Relaxed structures from a DFT study of these cases:
- the reaction O-H* + MoO2Cl2 → O-MoO2Cl* + HCl at a full inhibitor layer of trimethoxy(propyl)silane (bound by Si(nPr)(OMe)3 + H* → SiC5H13O2* + CH4O; 2.8 per nm²), less one molecule per cell, on amorphous SiO2 with 4.1 OH per nm²
- MoO2Cl2 adsorbed on a full inhibitor layer of trimethoxy(propyl)silane (bound by Si(nPr)(OMe)3 + H* → SiC5H13O2* + CH4O; 2.8 per nm²), less one molecule per cell, on amorphous SiO2 with 4.1 OH per nm²
- the reaction O-[C5H13O2Si]* + MoO2Cl2 → O-MoOCl2(O[C5H13O2Si])* at a full inhibitor layer of trimethoxy(propyl)silane (bound by Si(nPr)(OMe)3 + H* → SiC5H13O2* + CH4O; 2.8 per nm²), less one molecule per cell, on amorphous SiO2 with 4.1 OH per nm²
- the reaction O-[C5H13O2Si]* + MoO2Cl2 → O-MoOCl2(O[C5H13O2Si])* at a full inhibitor layer of trimethoxy(propyl)silane (bound by Si(nPr)(OMe)3 + H* → SiC5H13O2* + CH4O; 2.8 per nm²) on amorphous SiO2 with 4.1 OH per nm²
- MoO2Cl2 adsorbed on a full inhibitor layer of trimethoxy(propyl)silane (bound by Si(nPr)(OMe)3 + H* → SiC5H13O2* + CH4O; 2.8 per nm²) on amorphous SiO2 with 4.1 OH per nm²
- the reaction O-H* + MoO2Cl2 → O-MoO2Cl* + HCl at a full inhibitor layer of trimethoxy(propyl)silane (bound by Si(nPr)(OMe)3 + H* → SiC5H13O2* + CH4O; 2.8 per nm²) on amorphous SiO2 with 4.1 OH per nm²

They can include metastable forms and reference structures, such as a clean host or a free molecule. Learned potentials proposed many of the starting structures, and made any amorphous part.

A slab (C20ClH59MoO70Si33), relaxed in r2SCAN+rVV10 with the first 34 atoms held:
184
Lattice="12.0481 0 0 -0.1842 12.0409 0 0 0 30" pbc="T T F"
H 6.495 8.504 6
H 1.397 2.37 6.221
H 5.891 4.253 6.189
H 11.44 11.547 6.235
O 0.269 11.591 6.618
O 0.771 2.226 6.933
O 8.161 3.645 7.092
H 10.633 4.226 7.212
Si 6.606 3.958 7.436
Si 6.571 8.685 7.449
Si 0.771 0.764 7.654
O 7.192 10.182 7.744
H 2.94 4.14 7.884
Si 9.444 3.98 8.027
O 5.941 2.668 8.148
O 7.549 7.546 8.092
O 5.076 8.57 8.086
O 2.237 0.405 8.21
O 6.488 5.182 8.481
O 9.145 0.083 8.704
O 11.695 0.874 8.784
O 9.067 5.368 8.81
O 3.884 10.753 8.875
O 9.703 2.679 8.951
Si 7.654 6.183 8.968
Si 7.948 10.878 9.001
Si 3.326 0.06 9.346
Si 10.2 1.178 9.301
Si 4.285 9.267 9.312
O 8.806 9.659 9.647
O 2.968 8.441 9.835
O 6.863 11.426 10.101
O 5.329 9.28 10.562
O 2.308 11.819 10.685
Si 3.02 4.301 9.323
O 3.068 5.896 9.452
O 4.473 1.154 9.657
Si 5.359 2.504 9.65
O 4.373 3.725 9.998
O 1.784 3.625 10.125
O 7.334 6.432 10.54
Si 2.858 7.019 10.561
O 6.564 2.605 10.727
O 10.362 1.108 10.908
O 1.398 6.754 11.226
Si 9.19 9.475 11.223
O 10.655 10.045 11.53
Si 1.317 3.327 11.65
O 11.75 3.275 11.588
O 4.122 7.048 11.593
O 9.062 3.193 11.706
O 9.019 7.957 11.731
Si 7.116 11.492 11.713
Si 10.458 2.374 11.932
Si 7.634 2.45 11.925
Si 4.982 8.406 11.918
Si 7.68 7.073 11.986
Si 1.966 0.301 12.114
O 7.965 0.872 12.062
O 8.148 10.336 12.098
O 1.985 1.934 12.166
O 0.273 11.868 12.381
O 6.409 7.957 12.516
H 4.699 3.937 12.602
O 1.76 4.581 12.612
Si 1.202 6.118 12.711
O 5.883 11.315 12.748
O 4.028 9.287 12.873
Si 11.331 10.687 12.855
O 7.962 5.996 13.144
O 2.701 11.624 13.235
O 7.067 2.887 13.36
O 11.784 6.038 13.385
O 10.648 1.887 13.454
C 4.732 4.523 13.519
H 3.979 5.303 13.462
O 0.145 9.444 13.45
H 5.717 4.986 13.601
O 1.94 7.256 13.626
O 10.224 11.367 13.849
Si 3.355 10.315 13.923
Si 1.131 8.511 14.333
Si 5.891 11.444 14.384
Si 10.143 0.8 14.544
H 0.793 2.133 14.594
O 4.45 3.662 14.624
Si 8.503 5.912 14.677
O 6.104 0.947 14.797
H 2.53 1.79 14.849
Si 7.234 2.112 14.779
O 9.83 6.831 14.839
O 2.315 9.478 14.841
O 8.906 4.364 14.898
Si 11.377 6.444 14.924
O 4.484 10.862 14.919
O 8.645 1.304 14.963
O 7.058 10.615 15.122
C 1.638 2.248 15.277
H 4.805 6.924 15.313
H 9.487 9.151 15.35
H 1.831 3.315 15.404
O 0.19 7.754 15.414
H 3.498 5.729 15.496
H 9.348 4.077 15.726
O 7.441 6.557 15.725
O 10.999 0.805 15.9
O 11.699 5.24 15.941
O 6.743 3.123 15.95
C 4.308 6.244 16.01
Si 5.204 3.695 16.061
C 9.745 9.299 16.398
O 1.355 1.678 16.548
O 5.275 5.307 16.518
H 10.669 9.872 16.459
H 4.133 8.952 16.648
O 0.557 11.075 16.56
Si 7.188 10.295 16.739
Si 0.226 0.558 16.879
H 4.211 1.683 16.938
H 3.902 6.796 16.855
H 9.882 8.333 16.881
O 10.247 3.517 17.108
O 6.165 9.012 17.076
O 8.727 10.016 17.077
H 2.093 5.436 17.21
H 2.511 10.762 17.181
C 4.256 2.721 17.291
H 3.219 3.066 17.288
H 1.423 9.363 17.276
Si 11.285 4.75 17.447
C 4.804 9.35 17.406
C 1.496 10.44 17.422
H 4.666 10.43 17.436
H 7.722 0.447 17.634
Mo 7.054 6.493 17.605
H 6.003 0.153 17.698
H 8.407 2.946 17.838
H 9.676 1.701 17.868
C 6.79 11.719 17.864
C 9.459 2.754 18.028
H 1.092 3.313 18.05
O 7.625 4.982 18.072
O 10.512 6.004 18.135
C 1.869 5.321 18.273
O 8.151 7.55 18.309
C 0.742 4.282 18.414
H 0.706 7.161 18.381
H 4.564 8.929 18.38
H 1.291 10.656 18.474
C 11.932 0.681 18.694
H 5.841 2.424 18.734
C 4.806 2.779 18.718
H 2.78 4.932 18.737
H 2.425 7.355 18.753
H 9.804 11.768 18.751
C 1.565 6.692 18.866
H 11.59 1.685 18.953
H 11.123 10.664 18.954
H 9.678 3.021 19.067
H 4.842 3.818 19.06
H 0.856 0.586 19.196
Cl 5.331 6.696 19.18
C 10.779 11.665 19.237
C 6.945 11.271 19.33
H 3.934 0.902 19.374
H 7.819 10.617 19.416
H 0.489 4.14 19.471
C 10.283 6.176 19.529
H 6.086 10.654 19.615
C 3.95 1.956 19.673
H 2.916 2.312 19.664
H 10.29 7.242 19.747
H 9.309 5.765 19.798
H 1.351 6.619 19.935
H 8.121 1.023 20.029
H 11.06 5.687 20.124
C 7.275 0.389 20.307
H 6.383 1.014 20.32
H 4.314 2.01 20.701
C 10.616 11.736 20.748
H 10.408 0.667 21.057
H 9.929 10.97 21.113
H 7.449 0.031 21.324
H 11.576 11.593 21.25

A slab (C20Cl2H60MoO70Si33), relaxed in r2SCAN+rVV10 with the first 34 atoms held:
186
Lattice="12.0481 0 0 -0.1842 12.0409 0 0 0 30" pbc="T T F"
H 6.495 8.504 6
H 1.397 2.37 6.221
H 5.891 4.253 6.189
H 11.44 11.547 6.236
O 0.269 11.591 6.618
O 0.771 2.226 6.933
O 8.161 3.645 7.092
H 10.633 4.226 7.212
Si 6.606 3.958 7.436
Si 6.571 8.685 7.449
Si 0.771 0.764 7.654
O 7.192 10.182 7.744
H 2.94 4.14 7.884
Si 9.444 3.98 8.027
O 5.941 2.668 8.148
O 7.549 7.546 8.092
O 5.076 8.57 8.086
O 2.237 0.405 8.21
O 6.488 5.182 8.481
O 9.145 0.083 8.704
O 11.695 0.874 8.784
O 9.067 5.368 8.81
O 3.884 10.753 8.875
O 9.703 2.679 8.951
Si 7.654 6.183 8.968
Si 7.948 10.878 9.001
Si 3.326 0.06 9.346
Si 10.2 1.178 9.301
Si 4.285 9.267 9.312
O 8.806 9.659 9.647
O 2.968 8.441 9.835
O 6.863 11.426 10.101
O 5.329 9.28 10.562
O 2.308 11.819 10.685
Si 2.997 4.314 9.333
O 2.995 5.906 9.498
O 4.469 1.165 9.661
Si 5.353 2.521 9.662
O 4.362 3.745 9.985
O 1.773 3.637 10.155
O 7.315 6.459 10.526
Si 2.833 7.038 10.61
O 6.518 2.643 10.797
O 10.348 1.11 10.901
Si 9.206 9.46 11.208
O 1.406 6.807 11.355
O 10.706 9.981 11.407
O 11.729 3.295 11.597
O 4.115 7.057 11.619
Si 1.296 3.353 11.678
O 9.007 7.956 11.749
Si 7.132 11.479 11.709
O 9.041 3.176 11.759
Si 10.453 2.365 11.933
Si 4.972 8.418 11.924
O 7.95 0.87 12.026
Si 7.608 2.443 11.979
Si 7.663 7.069 11.982
Si 1.988 0.343 12.102
O 8.212 10.366 12.095
O 1.994 1.971 12.198
O 0.283 11.914 12.244
O 6.402 7.966 12.528
O 1.721 4.589 12.675
Si 11.487 10.617 12.664
Si 1.182 6.127 12.825
O 5.918 11.286 12.766
O 3.987 9.311 12.851
O 7.941 5.927 13.076
O 0.477 9.441 13.068
O 2.705 11.679 13.245
O 10.733 1.781 13.404
O 7.099 2.758 13.493
O 11.744 6.089 13.482
O 1.934 7.201 13.807
O 10.437 11.173 13.781
Si 3.329 10.344 13.915
Si 1.152 8.576 14.262
Si 10.322 0.606 14.43
H 4.272 3.317 14.399
Si 5.931 11.296 14.408
O 9.364 4.235 14.46
Si 8.582 5.655 14.544
O 8.763 0.902 14.765
Si 7.436 1.827 14.791
O 6.234 0.765 14.949
Si 11.258 6.685 14.944
O 9.662 6.84 14.867
H 4.726 7.535 14.871
O 2.284 9.546 14.866
O 4.485 10.81 14.918
H 1.883 2.382 14.982
H 0.255 3.121 14.975
O 7.013 10.279 15.034
H 3.648 4.792 15.173
O -0.094 8.146 15.19
H 9.738 3.931 15.303
C 4.365 3.972 15.266
H 5.378 4.379 15.304
C 1.173 2.986 15.555
H 1.612 3.963 15.743
O 7.485 5.616 15.735
H 9.791 10.07 15.729
O 11.139 0.706 15.794
C 4.861 7.711 15.94
H 7.098 6.486 15.986
O 7.414 2.74 16.131
O 11.751 5.784 16.201
O 6.246 7.937 16.223
H 4.252 8.565 16.236
O 4.076 3.189 16.43
Si 6.948 9.411 16.434
H 4.526 6.83 16.488
O 1.182 11.798 16.489
H 3.264 0.574 16.741
O 0.886 2.383 16.816
C 9.542 9.897 16.775
Si 0.255 0.882 16.912
O 8.444 8.993 16.875
H 2.94 10.85 16.89
C 2.458 11.797 17.118
Cl 9.945 3.326 17.338
H 10.396 9.434 17.265
H 9.315 10.855 17.26
O 1.602 7.198 17.447
H 1.239 9.246 17.412
H 5.095 10.728 17.359
Si 0.211 6.366 17.669
C 6.079 10.416 17.726
H 6.648 11.348 17.845
Mo 7.699 3.051 17.945
H 2.866 8.736 17.906
Si 4.369 3.642 17.952
C 1.802 8.501 17.979
O 6.028 3.766 18.124
O 3.812 5.14 18.23
H 9.299 6.642 18.155
O 11.203 7.486 18.228
H 2.369 11.89 18.206
H 10.548 0.742 18.546
H 0.972 4.177 18.515
C 11.637 0.633 18.629
O 7.642 1.518 18.591
H 11.699 10.516 18.58
H 5.428 6.348 18.739
H 2.676 2.193 18.774
C 9.965 7.163 18.849
H 4.245 1.427 18.941
C 0.362 4.999 18.898
H 11.406 4.578 19.025
H 1.498 8.561 19.029
H 5.362 8.803 18.97
C 3.706 2.368 19.108
C 4.422 6.095 19.088
H 3.8 6.989 19.076
H 9.483 8.094 19.145
C 5.933 9.73 19.088
H 11.953 1.468 19.265
C 11.77 11.332 19.304
H 6.919 9.43 19.458
H 0.761 11.329 19.65
H 10.121 6.54 19.733
Cl 8.327 4.272 19.831
H 4.244 10.903 19.774
H 4.49 5.726 20.116
C 5.247 10.625 20.113
H 9.804 10.988 20.137
H 1.95 5.648 20.208
C 0.87 5.483 20.263
H 5.815 11.548 20.257
H 0.43 6.455 20.514
C 10.843 11.037 20.475
C 3.728 2.727 20.6
H 5.687 3.672 20.748
H 3.187 3.665 20.757
H 11.087 10.083 20.949
H 5.709 1.933 20.996
H 0.924 3.498 21.136
H 5.15 10.133 21.083
H 3.168 1.964 21.152
C 5.129 2.841 21.184
H 10.904 11.82 21.235
C 0.539 4.493 21.374
H 11.505 4.402 21.493
H 5.095 2.999 22.263
H 0.961 4.797 22.335

A slab (C15Cl2H48MoO68Si32), relaxed in r2SCAN+rVV10 with the first 34 atoms held:
166
Lattice="12.0481 0 0 -0.1842 12.0409 0 0 0 27.5" pbc="T T F"
H 6.495 8.504 6
H 1.397 2.37 6.221
H 5.891 4.253 6.189
H 11.44 11.547 6.235
O 0.269 11.591 6.618
O 0.771 2.226 6.933
O 8.161 3.645 7.092
H 10.633 4.226 7.212
Si 6.606 3.958 7.436
Si 6.571 8.685 7.449
Si 0.771 0.764 7.654
O 7.192 10.182 7.743
H 2.94 4.14 7.884
Si 9.444 3.98 8.027
O 5.941 2.668 8.148
O 7.549 7.546 8.092
O 5.076 8.57 8.086
O 2.237 0.405 8.21
O 6.488 5.182 8.481
O 9.145 0.083 8.704
O 11.695 0.874 8.784
O 9.067 5.368 8.81
O 3.884 10.753 8.875
O 9.703 2.679 8.951
Si 7.654 6.183 8.968
Si 7.948 10.878 9
Si 3.326 0.06 9.347
Si 10.2 1.178 9.301
Si 4.285 9.267 9.312
O 8.806 9.659 9.647
O 2.968 8.441 9.835
O 6.863 11.426 10.101
O 5.329 9.28 10.562
O 2.308 11.819 10.685
Si 3.007 4.307 9.328
O 3.012 5.9 9.484
O 4.469 1.162 9.658
Si 5.353 2.516 9.656
O 4.369 3.742 9.988
O 1.781 3.612 10.131
O 7.312 6.464 10.517
Si 2.842 7.032 10.593
O 6.537 2.624 10.764
O 10.358 1.104 10.903
Si 9.199 9.478 11.217
O 1.4 6.798 11.308
O 10.671 10.044 11.489
O 11.734 3.302 11.571
O 4.12 7.051 11.608
O 9.038 3.183 11.742
Si 1.308 3.337 11.657
O 9.024 7.963 11.728
Si 7.117 11.486 11.719
Si 10.453 2.376 11.904
Si 4.984 8.406 11.923
O 7.961 0.872 12.035
Si 7.602 2.443 11.964
Si 7.685 7.073 11.961
Si 1.99 0.315 12.118
O 8.171 10.347 12.099
O 1.976 1.947 12.187
O 0.295 11.876 12.33
O 6.416 7.945 12.519
O 1.748 4.585 12.628
Si 1.197 6.119 12.779
Si 11.398 10.665 12.792
O 5.918 11.313 12.798
O 4.016 9.29 12.871
O 8.02 5.912 13.015
O 2.723 11.641 13.242
O 0.243 9.423 13.323
O 10.707 1.888 13.418
O 7.036 2.801 13.44
O 11.764 6.042 13.444
O 1.933 7.222 13.736
O 10.34 11.324 13.847
Si 3.346 10.315 13.935
H 10.195 3.912 14.301
Si 1.127 8.527 14.341
Si 5.933 11.325 14.447
Si 10.251 0.764 14.499
Si 8.647 5.6 14.474
O 9.297 4.117 14.569
H 4.62 7.288 14.655
O 8.71 1.122 14.845
Si 7.323 1.958 14.812
H 0.678 3.006 14.764
O 9.727 6.754 14.847
O 2.284 9.513 14.867
O 4.493 10.795 14.942
O 6.211 0.801 14.967
H 2.164 2.046 15.021
Si 11.317 6.518 14.969
O 7.028 10.335 15.097
C 1.512 2.815 15.447
O 0.061 7.888 15.376
H 2.092 3.73 15.559
O 7.478 5.486 15.587
C 4.902 7.451 15.696
H 9.824 9.844 15.673
O 11.081 0.917 15.845
H 7.009 6.333 15.8
O 6.29 7.792 15.769
H 7.201 3.962 15.915
O 11.7 5.353 16.013
O 7.056 2.979 16.068
H 4.273 8.237 16.117
H 4.744 6.529 16.257
Si 6.914 9.222 16.316
O 4.38 2.654 16.408
H 3.253 0.253 16.518
O 1.048 11.814 16.534
O 1.025 2.434 16.729
H 2.347 6.265 16.694
C 9.551 9.648 16.709
O 8.407 8.8 16.77
Si 0.242 1.014 16.937
C 2.348 11.737 17.12
H 9.444 3.081 17.23
H 10.375 9.132 17.199
H 9.366 10.602 17.217
H 2.642 10.688 17.151
H 4.926 10.212 17.36
Mo 5.423 2.906 17.703
Si 11.678 5.377 17.668
C 5.895 9.852 17.721
O 5.791 4.55 17.811
H 8.929 4.694 17.774
C 2.337 6.326 17.79
H 2.774 8.458 17.838
O 10.842 6.761 17.937
H 1.05 8.078 17.865
C 9.51 3.806 18.043
H 2.55 0.097 18.138
H 3.347 6.055 18.116
H 6.399 10.74 18.118
H 1.689 4.281 18.155
C 2.03 7.755 18.222
O 10.873 4.122 18.303
C 1.342 5.302 18.349
Cl 6.922 1.299 18.446
H 5.164 7.95 18.468
H 10.556 0.622 18.568
H 0.437 10.41 18.571
C 11.592 0.977 18.653
H 9.085 3.362 18.944
C 5.689 8.833 18.85
H 11.519 2.027 18.951
H 9.5 7.823 19.045
C 10.35 7.159 19.208
H 6.662 8.472 19.202
H 2.036 7.838 19.312
H 1.288 5.395 19.441
Cl 4.017 2.614 19.47
H 11.007 10.369 19.527
C 0.001 10.703 19.528
C 0.26 0.168 19.744
H 3.929 9.781 19.689
H 1.304 0.485 19.826
H 10.016 6.298 19.796
H 11.123 7.694 19.769
C 4.91 9.427 20.017
H 0.524 10.159 20.319
H 5.441 10.282 20.443
H 11.855 0.409 20.711
H 4.755 8.694 20.811

A slab (C15Cl2H48MoO68Si32), relaxed in r2SCAN+rVV10 with the first 34 atoms held:
166
Lattice="12.0481 0 0 -0.1842 12.0409 0 0 0 27.5" pbc="T T F"
H 6.495 8.504 6
H 1.397 2.37 6.221
H 5.891 4.253 6.189
H 11.44 11.547 6.235
O 0.269 11.591 6.618
O 0.771 2.226 6.933
O 8.161 3.645 7.092
H 10.633 4.226 7.212
Si 6.606 3.958 7.436
Si 6.571 8.685 7.449
Si 0.771 0.764 7.654
O 7.192 10.182 7.743
H 2.94 4.14 7.884
Si 9.444 3.98 8.027
O 5.941 2.668 8.148
O 7.549 7.546 8.092
O 5.076 8.57 8.086
O 2.237 0.405 8.21
O 6.488 5.182 8.481
O 9.145 0.083 8.704
O 11.695 0.874 8.784
O 9.067 5.368 8.81
O 3.884 10.753 8.875
O 9.703 2.679 8.951
Si 7.654 6.183 8.968
Si 7.948 10.878 9
Si 3.326 0.06 9.347
Si 10.2 1.178 9.301
Si 4.285 9.267 9.312
O 8.806 9.659 9.647
O 2.968 8.441 9.835
O 6.863 11.426 10.101
O 5.329 9.28 10.562
O 2.308 11.819 10.685
Si 3.013 4.302 9.327
O 3.027 5.896 9.476
O 4.47 1.16 9.658
Si 5.357 2.512 9.659
O 4.373 3.739 9.991
O 1.786 3.608 10.127
O 7.292 6.471 10.509
Si 2.849 7.028 10.583
O 6.531 2.611 10.778
O 10.349 1.108 10.904
Si 9.186 9.471 11.22
O 1.401 6.792 11.284
O 10.654 10.034 11.509
Si 1.298 3.33 11.647
O 11.728 3.303 11.553
O 4.119 7.051 11.606
O 9.03 3.172 11.738
O 9.009 7.954 11.731
Si 7.104 11.478 11.72
Si 10.452 2.381 11.915
Si 4.979 8.408 11.925
Si 7.602 2.434 11.977
Si 7.668 7.066 11.955
Si 1.977 0.307 12.115
O 7.943 0.859 12.07
O 8.156 10.338 12.102
O 1.959 1.938 12.185
O 0.289 11.852 12.324
O 6.408 7.941 12.527
O 1.743 4.579 12.619
Si 1.192 6.112 12.749
Si 11.389 10.654 12.808
O 5.889 11.289 12.779
O 4.011 9.285 12.88
O 7.986 5.879 12.985
O 2.705 11.632 13.243
O 0.222 9.401 13.337
O 10.738 1.857 13.405
O 11.747 6.061 13.384
O 7.062 2.808 13.462
O 1.934 7.203 13.717
Si 3.331 10.311 13.94
O 10.355 11.318 13.884
Si 1.122 8.498 14.332
Si 8.616 5.596 14.444
Si 5.919 11.299 14.427
Si 10.291 0.773 14.514
O 9.339 4.138 14.462
H 0.771 2.958 14.734
H 4.616 7.312 14.723
Si 7.348 1.949 14.824
O 9.696 6.76 14.801
O 6.265 0.767 14.94
O 8.762 1.158 14.903
Si 11.285 6.499 14.903
O 2.274 9.489 14.862
O 4.47 10.812 14.949
H 2.288 2.048 14.989
H 10.126 4.055 15.014
O 6.992 10.271 15.055
H 9.717 9.299 15.286
C 1.614 2.797 15.412
O 0.065 7.828 15.365
H 2.163 3.734 15.515
O 7.447 5.51 15.561
H 6.999 6.362 15.805
C 4.848 7.489 15.775
O 11.149 0.947 15.851
H 7.153 3.934 15.934
O 11.603 5.286 15.935
O 6.237 7.794 15.917
O 7.033 2.956 16.091
H 4.221 8.299 16.149
H 4.634 6.583 16.345
Si 6.888 9.254 16.352
C 9.583 9.478 16.351
O 4.416 2.269 16.509
H 9.562 10.555 16.529
O 1.053 11.74 16.546
O 1.151 2.407 16.701
O 8.386 8.862 16.813
Si 0.331 1.013 16.924
H 2.201 6.787 16.922
H 10.415 9.034 16.893
H 3.071 11.993 16.978
H 9.555 2.827 17.135
H 2.42 10.352 17.169
C 2.209 11.411 17.314
H 8.947 4.468 17.487
H 4.855 10.025 17.486
Si 11.565 5.346 17.596
C 5.923 10.002 17.735
H 9.306 0.319 17.753
Mo 5.449 2.556 17.803
O 10.614 6.659 17.818
H 6.217 11.055 17.812
C 9.532 3.63 17.876
O 6.466 1.233 18.049
C 1.881 6.849 17.968
H 1.168 7.68 18.008
H 1.805 4.668 18.126
O 10.858 4.022 18.211
Cl 6.104 4.716 18.305
C 1.182 5.539 18.357
H 2.053 11.594 18.382
H 11.108 10.883 18.503
H 3.561 8.095 18.552
C 11.838 0.941 18.69
H 9.039 3.254 18.774
H 3.818 6.367 18.823
C 9.296 12.023 18.778
C 3.074 7.167 18.857
H 9.325 7.823 18.878
H 8.698 11.123 18.939
H 11.347 1.877 18.964
H 5.843 8.262 19.032
C 10.096 7.078 19.072
C 6.133 9.317 19.091
C 10.774 11.772 19.051
H 0.717 0.929 19.276
H 7.2 9.32 19.336
H 9.091 0.761 19.438
H 1.031 5.511 19.445
Cl 4.015 2.389 19.559
H 9.651 6.238 19.616
H 10.883 7.522 19.69
H 2.762 7.283 19.897
H 4.279 9.995 19.988
H 10.899 11.532 20.111
C 5.351 10.01 20.2
H 5.653 11.057 20.285
H 5.509 9.529 21.168

A slab (C15Cl2H48MoO68Si32), relaxed in r2SCAN+rVV10 with the first 34 atoms held:
166
Lattice="12.0481 0 0 -0.1842 12.0409 0 0 0 27.5" pbc="T T F"
H 6.495 8.504 6
H 1.397 2.37 6.221
H 5.891 4.253 6.189
H 11.44 11.547 6.235
O 0.269 11.591 6.618
O 0.771 2.226 6.933
O 8.161 3.645 7.092
H 10.633 4.226 7.212
Si 6.606 3.958 7.436
Si 6.571 8.685 7.449
Si 0.771 0.764 7.654
O 7.192 10.182 7.743
H 2.94 4.14 7.884
Si 9.444 3.98 8.027
O 5.941 2.668 8.148
O 7.549 7.546 8.092
O 5.076 8.57 8.086
O 2.237 0.405 8.21
O 6.488 5.182 8.481
O 9.145 0.083 8.704
O 11.695 0.874 8.784
O 9.067 5.368 8.81
O 3.884 10.753 8.875
O 9.703 2.679 8.951
Si 7.654 6.183 8.968
Si 7.948 10.878 9
Si 3.326 0.06 9.347
Si 10.2 1.178 9.301
Si 4.285 9.267 9.312
O 8.806 9.659 9.647
O 2.968 8.441 9.835
O 6.863 11.426 10.101
O 5.329 9.28 10.562
O 2.308 11.819 10.685
Si 3.01 4.303 9.326
O 3.023 5.897 9.477
O 4.471 1.16 9.659
Si 5.355 2.513 9.658
O 4.369 3.738 9.991
O 1.781 3.608 10.125
O 7.298 6.467 10.512
Si 2.848 7.028 10.584
O 6.531 2.619 10.774
O 10.35 1.106 10.905
Si 9.193 9.474 11.219
O 1.401 6.793 11.289
O 10.664 10.032 11.507
Si 1.299 3.329 11.648
O 11.728 3.301 11.561
O 4.121 7.048 11.605
O 9.033 3.174 11.736
O 9.015 7.958 11.73
Si 7.107 11.48 11.72
Si 10.451 2.378 11.917
Si 4.982 8.406 11.924
Si 7.602 2.443 11.972
Si 7.676 7.068 11.957
Si 1.979 0.305 12.116
O 7.934 0.866 12.068
O 8.167 10.346 12.101
O 1.96 1.936 12.183
O 0.294 11.844 12.338
O 6.412 7.942 12.525
O 1.747 4.578 12.618
Si 1.195 6.111 12.755
Si 11.388 10.647 12.815
O 5.897 11.279 12.783
O 4.013 9.284 12.876
O 8.004 5.89 12.994
O 2.714 11.633 13.242
O 10.732 1.85 13.409
O 11.755 6.057 13.402
O 0.209 9.39 13.358
O 7.059 2.827 13.453
O 1.941 7.204 13.717
Si 3.335 10.309 13.937
O 10.344 11.311 13.882
Si 1.126 8.493 14.343
Si 5.918 11.313 14.431
Si 10.27 0.764 14.511
O 9.343 4.136 14.465
Si 8.629 5.598 14.455
H 0.784 2.918 14.688
H 4.569 7.364 14.677
Si 7.335 1.959 14.812
O 9.714 6.753 14.831
O 6.233 0.794 14.914
O 8.738 1.15 14.886
Si 11.302 6.488 14.928
O 2.279 9.488 14.86
O 4.474 10.808 14.947
H 2.296 2.006 14.971
H 10.136 4.043 15.009
O 7.002 10.317 15.09
C 1.619 2.762 15.377
O 0.087 7.815 15.39
H 9.799 9.333 15.376
H 2.169 3.698 15.478
O 7.455 5.513 15.565
C 4.855 7.468 15.724
H 6.999 6.369 15.78
O 6.243 7.799 15.817
O 11.109 0.931 15.862
H 7.144 3.942 15.932
O 11.623 5.265 15.948
O 7.031 2.964 16.084
H 4.695 6.517 16.232
H 4.23 8.23 16.192
Si 6.881 9.236 16.334
C 9.562 9.515 16.423
O 1.052 11.731 16.499
O 4.414 2.271 16.566
H 9.451 10.591 16.578
O 1.138 2.385 16.663
H 2.251 6.365 16.682
O 8.375 8.819 16.789
Si 0.323 0.992 16.897
H 3.213 0.153 16.961
H 10.375 9.142 17.042
H 2.576 10.48 17.034
H 9.63 2.796 17.119
C 2.244 11.492 17.25
H 8.984 4.435 17.424
H 4.908 10.241 17.392
Si 11.636 5.305 17.613
C 5.887 9.898 17.743
Mo 5.514 2.502 17.815
C 9.561 3.609 17.849
C 2.262 6.352 17.78
O 10.773 6.672 17.869
O 6.534 1.163 17.952
H 0.96 8.085 17.985
H 2.681 8.475 17.97
H 1.682 4.271 18.061
H 3.282 6.082 18.07
H 6.393 10.801 18.103
O 10.866 4.02 18.237
Cl 6.119 4.675 18.342
C 1.301 5.272 18.291
C 1.945 7.744 18.311
H 2.065 11.58 18.327
H 5.193 8.006 18.548
H 9.975 11.634 18.496
C 11.85 0.922 18.667
H 9.031 3.242 18.729
H 11.491 10.804 18.756
H 11.259 1.808 18.905
H 9.451 7.794 18.938
C 5.713 8.905 18.9
C 10.27 7.1 19.127
C 10.914 11.686 19.057
H 6.694 8.565 19.245
H 0.711 1.02 19.273
H 1.237 5.32 19.385
H 1.964 7.752 19.405
Cl 4.181 2.252 19.641
H 9.894 6.255 19.712
H 11.051 7.61 19.699
H 3.948 9.841 19.738
C 4.941 9.516 20.061
H 5.461 10.393 20.453
C 10.611 11.614 20.547
H 10.056 10.709 20.801
H 10.199 0.432 20.863
H 4.81 8.805 20.879
H 11.533 11.62 21.134
